Relaxed surfaces of Ir3AlGa4 (P-4n2)

Miller indices refer to the conventional cell with roughly a = 5.8 Å, c = 14.2 Å. A slab's termination, or an adsorbate's site, needn't be the most stable one. Unless it was free, the lattice is the bulk crystal's, which may come from another functional.

A (103) slab (12 Al, 48 Ga and 36 Ir atoms), relaxed in r2SCAN with the first 40 atoms held:
96
Lattice="5.8348 0 0 0 22.4767 0 0 0 25.1547" pbc="T T F"
Al 4.85 0.585 10.56
Al 3.903 11.823 10.56
Ga 2.044 4.857 10.674
Ga 0.873 16.096 10.674
Ga 4.927 9.354 10.82
Ga 3.825 20.592 10.82
Ga 1.101 2.227 10.966
Ga 1.817 13.465 10.966
Ga 4.511 6.366 11.4
Ga 4.241 17.605 11.4
Al 1.932 10.288 11.796
Al 0.985 21.527 11.796
Ir 2.917 0.488 12.011
Ir 0 11.726 12.011
Ir 0 4.3 12.093
Ir 2.917 15.539 12.093
Ir 2.917 8.113 12.176
Ir 0 19.351 12.176
Ga 3.791 2.796 12.335
Ga 4.961 14.034 12.335
Ir 0 1.251 12.958
Ir 0 8.784 13.008
Ir 2.917 12.489 12.958
Ir 2.917 20.022 13.008
Ir 2.917 5.078 13.059
Ga 0.908 6.524 13.099
Ir 0 16.317 13.059
Ga 2.009 17.763 13.099
Ga 4.018 10.335 13.487
Ga 4.734 21.574 13.487
Ga 1.324 3.183 13.964
Ga 1.594 14.421 13.964
Al 3.903 7.279 14.22
Al 4.85 18.517 14.22
Ga 2.044 0.313 14.335
Ga 0.873 11.552 14.335
Ga 4.927 4.81 14.48
Ga 3.825 16.048 14.48
Ga 1.817 8.921 14.627
Ga 1.101 20.159 14.627
Ga 4.211 3.166 7.317
Ga 4.542 14.404 7.317
Ga 1.555 7.044 7.739
Ga 1.363 18.283 7.739
Ga 4.531 10.941 7.981
Ga 4.222 22.179 7.981
Al 1.091 3.656 8.19
Al 1.826 14.894 8.19
Ir 3.005 5.061 8.429
Ir 5.747 16.3 8.429
Ir 0.043 8.858 8.531
Ir 2.875 20.096 8.531
Ir 5.796 1.541 8.564
Ga 3.994 7.334 8.569
Ir 2.956 12.779 8.564
Ga 4.758 18.573 8.569
Ga 1.097 11.117 8.853
Ga 1.821 22.355 8.853
Ir 2.889 2.073 9.283
Ir 0.063 5.841 9.344
Ir 0.029 13.312 9.283
Ir 2.855 17.079 9.344
Ir 2.946 9.608 9.416
Ir 5.806 20.846 9.416
Ga 4.723 3.682 9.87
Ga 4.029 14.921 9.87
Ga 1.324 7.767 10.386
Ga 1.594 19.005 10.386
Ga 4.458 1.71 14.903
Ga 4.294 12.949 14.903
Al 1.95 5.669 15.372
Al 0.967 16.907 15.372
Ir 5.822 7.152 15.659
Ir 2.931 18.39 15.659
Ir 3.01 3.499 15.827
Ir 2.878 11.024 15.801
Ir 5.743 14.737 15.827
Ir 0.04 22.263 15.801
Ga 4.734 9.385 16.38
Ga 4.018 20.624 16.38
Ir 3.011 0.445 16.609
Ir 2.822 7.764 16.57
Ir 5.741 11.683 16.609
Ir 0.096 19.002 16.57
Ir 0.118 4.259 16.673
Ir 2.799 15.497 16.673
Ga 1.185 2.028 16.844
Ga 1.732 13.267 16.844
Ga 4.078 5.729 17.142
Ga 4.674 16.968 17.142
Ga 1.357 9.682 17.284
Ga 1.56 20.921 17.284
Al 4.472 2.302 17.435
Al 4.28 13.54 17.435
Ga 1.244 6.187 17.853
Ga 1.674 17.425 17.853

A (103) slab (12 Al, 48 Ga and 36 Ir atoms), relaxed in r2SCAN with the first 40 atoms held:
96
Lattice="5.8348 0 0 0 22.4767 0 0 0 25.3005" pbc="T T F"
Al 4.85 5.129 10.706
Al 3.903 16.367 10.706
Ga 2.044 9.401 10.82
Ga 0.873 20.64 10.82
Ga 3.825 2.66 10.966
Ga 4.927 13.898 10.966
Ga 1.101 6.771 11.112
Ga 1.817 18.009 11.112
Ga 4.511 10.91 11.545
Ga 4.241 22.149 11.545
Al 0.985 3.594 11.942
Al 1.932 14.832 11.942
Ir 2.917 5.032 12.157
Ir 0 8.845 12.239
Ir 0 16.27 12.157
Ir 2.917 20.083 12.239
Ir 0 1.419 12.322
Ir 2.917 12.657 12.322
Ga 3.791 7.34 12.481
Ga 4.961 18.578 12.481
Ir 0 5.795 13.103
Ir 2.917 17.033 13.103
Ir 2.917 2.089 13.154
Ir 2.917 9.622 13.205
Ga 0.908 11.068 13.245
Ir 0 13.328 13.154
Ir 0 20.861 13.205
Ga 2.009 22.307 13.245
Ga 4.734 3.641 13.633
Ga 4.018 14.88 13.633
Ga 1.324 7.727 14.11
Ga 1.594 18.965 14.11
Al 4.85 0.585 14.366
Al 3.903 11.823 14.366
Ga 2.044 4.857 14.48
Ga 0.873 16.096 14.48
Ga 4.927 9.354 14.626
Ga 3.825 20.592 14.626
Ga 1.101 2.227 14.772
Ga 1.817 13.465 14.772
Ga 1.136 3.868 7.376
Ga 4.239 7.637 7.489
Ga 4.549 18.997 7.466
Ga 1.44 0.278 7.719
Ga 1.573 11.547 7.888
Ga 4.098 4.266 7.995
Ga 4.536 15.492 8.148
Al 1.134 8.067 8.318
Al 1.82 19.469 8.322
Ga 4.73 0.719 8.648
Ir 2.769 2.244 8.559
Ir 0.024 5.88 8.557
Ir 3.01 9.545 8.563
Ir 5.748 20.907 8.564
Ga 4.01 11.836 8.699
Ir 0.05 13.387 8.681
Ir 2.964 17.354 8.715
Ga 1.116 15.662 8.988
Ir 0.036 17.867 9.408
Ir 2.973 6.645 9.523
Ir 0.079 10.353 9.481
Ir 2.853 21.64 9.47
Ir 5.812 2.981 9.605
Ir 2.951 14.131 9.551
Ga 2.018 4.419 9.749
Ga 4.759 8.233 10.035
Ga 4.033 19.489 10.013
Ga 1.543 1.064 10.459
Ga 1.329 12.295 10.526
Ga 4.485 6.271 15.084
Ga 4.293 17.508 15.051
Al 0.969 21.461 15.517
Ir 2.932 0.451 15.801
Al 1.899 10.25 15.834
Ir 0.036 4.284 15.922
Ir 5.812 11.755 15.854
Ir 2.871 15.575 15.936
Ir 2.949 8.045 15.995
Ir 5.753 19.295 15.963
Ga 4.008 2.666 16.527
Ga 4.764 14.008 16.457
Ir 2.942 12.38 16.638
Ir 0.097 1.075 16.721
Ir 0.096 8.633 16.692
Ir 3.022 4.952 16.756
Ir 5.757 16.272 16.75
Ir 2.807 20.059 16.826
Ga 1.165 6.46 16.975
Ga 1.759 17.829 16.967
Ga 4.194 10.297 17.168
Ga 1.325 14.18 17.342
Ga 4.689 21.514 17.288
Ga 1.553 2.982 17.45
Al 4.414 6.805 17.604
Al 4.298 18.126 17.59
Ga 1.683 21.981 18.004

A (110) slab (12 Al, 48 Ga and 36 Ir atoms), relaxed in r2SCAN with the first 32 atoms held:
96
Lattice="8.2517 0 0 0 14.0995 0 0 0 25.9468" pbc="T T F"
Ga 3.99 9.228 11.286
Ga 0.136 11.921 11.286
Ga 4.635 0.756 11.61
Ga 7.742 6.294 11.61
Ir 2.063 1.24 11.928
Al 0.67 3.525 11.928
Al 3.456 3.525 11.928
Ir 6.189 3.525 11.928
Ir 2.063 5.81 11.928
Ir 6.189 8.29 11.928
Ir 2.063 10.575 11.928
Ir 6.189 12.859 11.928
Ga 7.742 0.756 12.247
Ga 4.635 6.294 12.247
Ga 0.136 9.228 12.571
Ga 3.99 11.921 12.571
Al 6.189 10.575 13.322
Ga 2.381 7.806 13.482
Ga 1.744 13.344 13.482
Ga 5.546 2.178 13.855
Ga 6.831 4.871 13.855
Ir 4.126 0 13.991
Ir 0 2.456 13.991
Ir 4.126 4.594 13.991
Ir 0 7.05 13.991
Ir 4.126 9.506 13.991
Ir 0 11.644 13.991
Ga 2.706 2.178 14.128
Ga 1.42 4.871 14.128
Ga 5.87 7.806 14.501
Ga 6.507 13.344 14.501
Al 2.063 10.575 14.661
Ga 8.141 9.256 7.325
Ga 4.236 11.893 7.325
Ga 0.562 0.97 7.512
Ga 3.564 6.08 7.512
Al 4.788 3.514 7.572
Al 7.59 3.536 7.572
Ir 6.223 1.387 7.833
Ir 2.063 3.525 7.809
Ir 6.155 5.663 7.833
Ga 3.651 0.948 7.9
Ga 0.475 6.102 7.9
Ir 1.98 8.086 7.945
Ir 2.146 13.063 7.945
Ir 6.189 10.575 8.058
Ga 4.238 9.088 8.229
Ga 8.139 12.062 8.229
Al 2.063 10.575 8.946
Ga 6.48 7.89 9.296
Ga 5.897 13.259 9.296
Ga 1.471 2.183 9.735
Ga 2.655 4.867 9.735
Ir 4.15 2.537 9.836
Ir 8.227 4.513 9.836
Ir 8.234 0.034 9.873
Ir 4.144 7.016 9.873
Ga 6.863 2.228 9.976
Ga 5.514 4.822 9.976
Ir 0.056 9.545 9.966
Ir 4.07 11.604 9.966
Ga 1.785 7.83 10.422
Ga 2.341 13.319 10.422
Al 6.189 10.575 10.566
Ga 8.125 9.226 15.36
Ga 4.253 11.924 15.36
Ga 0.535 0.787 15.727
Ga 3.591 6.263 15.727
Ir 6.189 10.575 15.929
Ir 2.103 8.311 15.984
Ir 2.023 12.839 15.984
Ir 6.205 1.306 16.082
Ir 2.063 3.525 16.067
Al 4.774 3.519 16.057
Al 7.604 3.531 16.057
Ir 6.173 5.743 16.082
Ga 3.733 0.601 16.505
Ga 0.393 6.449 16.505
Ga 4.268 9.256 16.867
Ga 8.11 11.893 16.867
Al 2.063 10.575 17.486
Ga 6.411 7.675 17.811
Ga 5.967 13.475 17.811
Ir 8.215 9.349 17.901
Ir 4.163 11.8 17.901
Ir 0.081 0.201 18.039
Ir 4.045 6.849 18.039
Ir 4.088 2.581 18.091
Ir 0.038 4.469 18.091
Ga 1.462 2.285 18.25
Ga 2.664 4.765 18.25
Ga 6.806 2.296 18.387
Ga 5.571 4.753 18.387
Al 6.189 10.575 18.528
Ga 1.855 7.917 18.612
Ga 2.271 13.233 18.612

A (102) slab (12 Al, 48 Ga and 36 Ir atoms), relaxed in r2SCAN with the first 43 atoms held:
96
Lattice="5.8348 0 0 0 18.3024 0 0 0 28.5613" pbc="T T F"
Ga 1.324 13.861 11.475
Ir 2.917 3.571 11.666
Ir 2.917 8.146 11.666
Ga 4.927 15.559 11.655
Ga 4.734 9.763 11.825
Ga 4.961 2.145 12.203
Ga 2.009 5.951 12.207
Ir 0 18.121 12.347
Ga 2.044 11.124 12.411
Al 1.932 16.669 12.425
Ir 0 4.526 12.456
Ga 4.511 12.747 12.82
Ir 2.917 0.755 13.122
Al 4.85 6.914 13.154
Ga 1.101 8.605 13.224
Ir 2.917 14.614 13.231
Ga 1.594 2.85 13.722
Ga 3.825 4.547 13.902
Ir 0 10.862 13.913
Ir 0 15.437 13.913
Ga 4.018 17.054 14.072
Ga 3.791 9.436 14.451
Ga 0.908 13.242 14.454
Ir 2.917 7.11 14.595
Ga 0.873 0.112 14.659
Al 0.985 5.658 14.672
Ir 2.917 11.817 14.704
Ga 4.241 1.736 15.068
Ir 0 8.046 15.37
Al 3.903 14.205 15.402
Ir 0 3.602 15.479
Ga 1.817 15.896 15.471
Ga 1.324 10.141 15.97
Ga 4.927 11.838 16.15
Ir 2.917 4.426 16.161
Ir 2.917 18.153 16.161
Ga 4.734 6.042 16.319
Ga 2.009 2.23 16.702
Ga 4.961 16.727 16.698
Ir 0 14.401 16.842
Ga 2.044 7.403 16.906
Al 1.932 12.949 16.919
Ir 0 0.806 16.951
Ga 4.449 1.702 7.307
Ga 4.507 6.085 7.747
Al 1.694 2.271 8.048
Ir 5.619 3.798 8.102
Ir 5.663 8.346 8.082
Ir 2.796 4.524 8.64
Ga 4.515 16.58 8.595
Ga 1.171 6.351 8.734
Al 5.033 10.672 8.688
Ir 2.887 0.212 8.765
Ga 1.471 12.598 8.953
Ir 5.784 0.707 9.228
Ga 1.124 16.813 9.221
Ga 3.73 8.437 9.412
Ir 0.017 14.577 9.486
Ga 4.034 2.561 9.667
Ga 3.896 13.186 9.927
Al 1.088 9.327 10.013
Ir 2.989 10.88 10.12
Ga 0.88 4.042 10.229
Ir 2.94 15.541 10.233
Ga 4.103 5.608 10.55
Ir 0.031 11.765 10.886
Al 3.901 17.962 10.903
Ga 1.668 1.26 10.964
Ir 0.031 7.34 11.02
Ga 4.519 8.957 17.263
Al 4.771 3.236 17.65
Ir 2.922 15.312 17.573
Ga 1.105 4.841 17.712
Ir 2.908 10.855 17.787
Ga 1.698 17.546 18.233
Ga 3.861 0.843 18.396
Ir 0.038 7.097 18.437
Ir 5.816 11.541 18.393
Ga 4.104 13.351 18.75
Ga 1.078 9.426 18.983
Al 0.95 1.825 19.09
Ir 3.004 7.971 19.116
Ga 0.706 15.314 19.063
Ir 2.907 3.426 19.192
Ga 4.035 5.706 19.42
Al 4.31 9.995 19.663
Ir 0.032 4.073 19.838
Ga 1.73 12.404 19.823
Ga 3.893 16.513 19.863
Ir 5.778 18.02 19.924
Ga 1.59 6.049 20.109
Ir 2.682 0.622 20.487
Ir 2.563 14.554 20.472
Ga 4.686 2.037 20.781
Ga 1.597 16.73 21.253
Ga 1.64 2.787 21.43

A (001) slab (8 Al, 32 Ga and 24 Ir atoms), relaxed in r2SCAN:
64
Lattice="8.2517 0 0 0 8.2517 0 0 0 28.4195" pbc="T T F"
Ir 4.126 0 7.447
Ga 3.715 2.377 7.785
Ga 4.537 5.875 7.785
Ga 0.36 1.902 8.04
Ga 7.892 6.349 8.04
Ir 6.132 2.075 8.613
Ir 2.12 6.177 8.613
Ga 1.536 3.894 9.162
Ga 6.716 4.358 9.162
Ga 2.603 0.224 9.306
Ga 5.648 8.028 9.306
Ir 4.126 4.126 9.436
Ir 0 0 9.628
Al 4.722 2.078 10.698
Al 7.542 2.12 10.673
Al 0.71 6.132 10.673
Al 3.529 6.174 10.698
Ir 2.02 2.074 10.769
Ir 6.232 6.177 10.769
Ir 4.126 0 11.76
Ir 0 4.126 11.79
Ga 1.41 0.095 12.014
Ga 2.694 3.991 12.048
Ga 5.558 4.26 12.048
Ga 6.841 8.157 12.014
Ir 6.178 2.069 12.967
Ir 2.074 6.183 12.967
Ga 0.542 2.352 13.421
Ga 7.709 5.9 13.421
Ga 3.632 1.718 13.486
Ga 4.62 6.533 13.486
Ir 0 0 14.21
Ir 4.126 4.126 14.21
Ga 6.533 3.632 14.933
Ga 1.718 4.62 14.933
Ga 5.9 0.542 14.998
Ga 2.352 7.709 14.998
Ir 2.069 2.074 15.452
Ir 6.183 6.178 15.452
Ga 8.157 1.41 16.405
Ga 4.26 2.694 16.371
Ga 3.991 5.558 16.371
Ga 0.095 6.841 16.405
Ir 4.126 0 16.629
Ir 0 4.126 16.659
Al 2.12 0.71 17.747
Ir 6.177 2.02 17.651
Al 2.078 3.529 17.721
Al 6.174 4.722 17.721
Ir 2.074 6.232 17.651
Al 6.132 7.542 17.747
Ir 0 0 18.791
Ir 4.126 4.126 18.984
Ga 8.028 2.603 19.114
Ga 0.224 5.648 19.114
Ga 4.358 1.536 19.257
Ga 3.894 6.716 19.257
Ir 2.075 2.12 19.807
Ir 6.177 6.132 19.807
Ga 6.349 0.36 20.379
Ga 1.902 7.892 20.379
Ga 5.875 3.715 20.635
Ga 2.377 4.537 20.635
Ir 0 4.126 20.973
